Relaxed structures: Fm-3m Ir(111) on R-3c LaAlO3(0001)

8 cells of Ir(111) on 2 of LaAlO3(0001), with [10-1] along [2-1-10]; the film is strained by −1.3% and −1.3% in the plane and +0.8% along its normal. The learned potential PET-MAD placed the film on the substrate, for up to three pairs of terminations. DFT then relaxed up to 6 Å on each side of the interface, with the rest of the substrate held and the rest of the film rigid, and the same atoms of each slab alone.

The interface (Al18Ir48La18O54), relaxed in r2SCAN+rVV10:
138
Lattice="-2.6748 4.6329 0 -8.0244 -4.6329 0 0 0 48" pbc="T T F"
O -5.95 2.6 7.454
La -5.327 -2.929 7.715
O -6.594 -0.942 7.879
O -9.304 -0.268 8.018
Al -8.057 -1.295 8.895
Al -5.385 3.041 8.993
O -2.523 -0.035 9.791
O -4.114 2.171 9.848
O -6.782 -2.535 9.853
O -9.333 -2.216 9.878
O -4.148 -2.184 9.915
La -10.658 -0.005 9.872
La -5.385 -0.006 9.959
O -7.773 -0.012 10.127
Al -2.652 1.532 10.846
Al -5.378 -3.07 11.038
O -5.556 -1.486 12.041
O -3.944 0.643 12.03
O -2.798 3.088 12.031
La -8.071 -1.582 12.088
La -2.634 -1.514 12.13
O -9.307 0.681 12.116
O -1.303 0.866 12.071
O -6.605 1.007 12.144
Al -5.362 0.017 13.161
Al 0 0.002 13.152
O -7.874 -3.089 14.25
La -5.35 -3.089 14.25
O -9.437 -0.902 14.25
O -4.087 -0.902 14.25
O -6.762 -0.642 14.25
O -1.413 -0.642 14.25
O -5.199 1.544 14.25
La -2.675 1.544 14.25
Al -8.024 -1.544 15.339
Al -2.675 -1.544 15.339
O -6.612 -2.186 16.428
O -8.175 0 16.428
La -5.35 0 16.428
O -2.825 0 16.428
La 0 0 16.428
O -6.612 2.186 16.428
O -1.262 2.186 16.428
O -3.937 2.447 16.428
Al -5.35 -3.089 17.517
Al -2.675 1.544 17.517
O -6.762 -3.73 18.606
La -8.024 -1.544 18.606
O -5.199 -1.544 18.606
La -2.675 -1.544 18.606
O -6.762 0.642 18.606
O -1.413 0.642 18.606
O -4.087 0.902 18.606
O -2.524 3.089 18.606
Al -5.35 0 19.695
Al 0 0 19.695
O -8.175 -3.089 20.783
La -5.35 -3.089 20.783
O -6.612 -0.902 20.783
O -9.287 -0.642 20.783
O -3.937 -0.642 20.783
O -5.5 1.544 20.783
La -2.675 1.544 20.783
O -3.937 3.73 20.783
Al -8.029 -1.532 21.879
Al -5.339 3.081 21.893
La -7.991 -4.601 22.949
O -9.428 -2.199 22.93
La -5.376 -0.025 22.932
O -4.1 2.103 22.939
O -6.732 -2.363 22.997
O -4.086 -2.171 23.033
O -7.925 0.03 22.956
O -2.465 -0.025 22.975
Al -2.647 1.526 23.976
Al -5.377 -3.076 24.154
O -2.889 3.084 24.995
O -3.9 0.531 25.124
O -9.379 0.673 25.092
O -6.63 0.792 25.092
La -7.984 -1.479 25.181
O -1.193 0.992 25.156
La -5.386 3.008 25.21
O -5.474 -1.536 25.323
Al -5.39 0.058 26.14
Al -2.625 4.52 26.13
La -2.678 1.572 27.049
O -9.385 -1.017 27.104
O -1.36 -0.598 27.183
O -5.115 1.441 27.195
Ir -9.26 -0.791 29.249
Ir -6.6 -0.819 29.319
Ir -5.294 1.51 29.312
Ir -3.949 3.863 29.327
Ir -7.924 -3.093 29.384
Ir -3.954 -0.812 29.384
Ir -7.954 1.53 29.399
Ir -2.581 1.51 29.605
Ir -10.61 -0.036 31.528
Ir -7.947 -0.044 31.519
Ir -9.258 -2.338 31.637
Ir -6.599 -2.35 31.602
Ir -2.605 -0.064 31.63
Ir -5.278 -0.032 31.559
Ir -6.601 2.27 31.576
Ir -3.959 2.301 31.612
Ir -7.938 -1.572 33.807
Ir -5.278 -1.579 33.808
Ir -9.277 0.736 33.795
Ir -6.606 0.741 33.798
Ir -3.939 0.738 33.809
Ir -1.253 0.737 33.804
Ir -5.278 3.053 33.819
Ir -2.594 3.06 33.806
Ir -7.946 -3.121 36.036
Ir -9.284 -0.804 36.036
Ir -6.609 -0.804 36.036
Ir -3.934 -0.804 36.036
Ir -7.946 1.512 36.036
Ir -5.272 1.512 36.036
Ir -2.597 1.512 36.036
Ir -3.934 3.829 36.036
Ir -9.282 -2.35 38.248
Ir -6.607 -2.35 38.248
Ir -10.62 -0.033 38.248
Ir -7.945 -0.033 38.248
Ir -5.27 -0.033 38.248
Ir -2.595 -0.033 38.248
Ir -6.607 2.283 38.248
Ir -3.933 2.283 38.248
Ir -7.945 -1.579 40.432
Ir -5.27 -1.579 40.432
Ir -9.282 0.737 40.432
Ir -6.607 0.737 40.432
Ir -3.933 0.737 40.432
Ir -1.258 0.737 40.432
Ir -5.27 3.054 40.432
Ir -2.595 3.054 40.432

The strained slab of Fm-3m Ir(111) alone (Ir48), relaxed in r2SCAN+rVV10:
48
Lattice="-2.6748 4.6329 0 -8.0244 -4.6329 0 0 0 25.6" pbc="T T F"
Ir -7.893 -3.205 7.29
Ir -9.23 -0.889 7.29
Ir -6.555 -0.889 7.29
Ir -3.88 -0.889 7.29
Ir -7.893 1.428 7.29
Ir -5.218 1.428 7.29
Ir -2.543 1.427 7.29
Ir -3.88 3.744 7.29
Ir -9.237 -2.437 9.477
Ir -6.562 -2.437 9.477
Ir -10.575 -0.12 9.478
Ir -7.9 -0.12 9.478
Ir -5.225 -0.12 9.478
Ir -2.55 -0.12 9.478
Ir -6.562 2.196 9.478
Ir -3.888 2.196 9.478
Ir -7.897 -1.663 11.693
Ir -5.222 -1.663 11.693
Ir -9.235 0.653 11.693
Ir -6.56 0.653 11.693
Ir -3.885 0.654 11.693
Ir -1.21 0.653 11.693
Ir -5.223 2.97 11.693
Ir -2.548 2.97 11.693
Ir -7.898 -3.206 13.924
Ir -9.235 -0.89 13.924
Ir -6.56 -0.89 13.924
Ir -3.886 -0.89 13.924
Ir -7.898 1.427 13.924
Ir -5.223 1.427 13.924
Ir -2.548 1.427 13.924
Ir -3.886 3.743 13.924
Ir -9.234 -2.435 16.137
Ir -6.559 -2.435 16.137
Ir -10.571 -0.119 16.137
Ir -7.896 -0.119 16.137
Ir -5.221 -0.119 16.137
Ir -2.547 -0.119 16.137
Ir -6.559 2.198 16.137
Ir -3.884 2.198 16.137
Ir -7.896 -1.664 18.32
Ir -5.221 -1.664 18.32
Ir -9.234 0.652 18.32
Ir -6.559 0.652 18.32
Ir -3.884 0.652 18.32
Ir -1.209 0.652 18.32
Ir -5.221 2.968 18.32
Ir -2.547 2.968 18.32
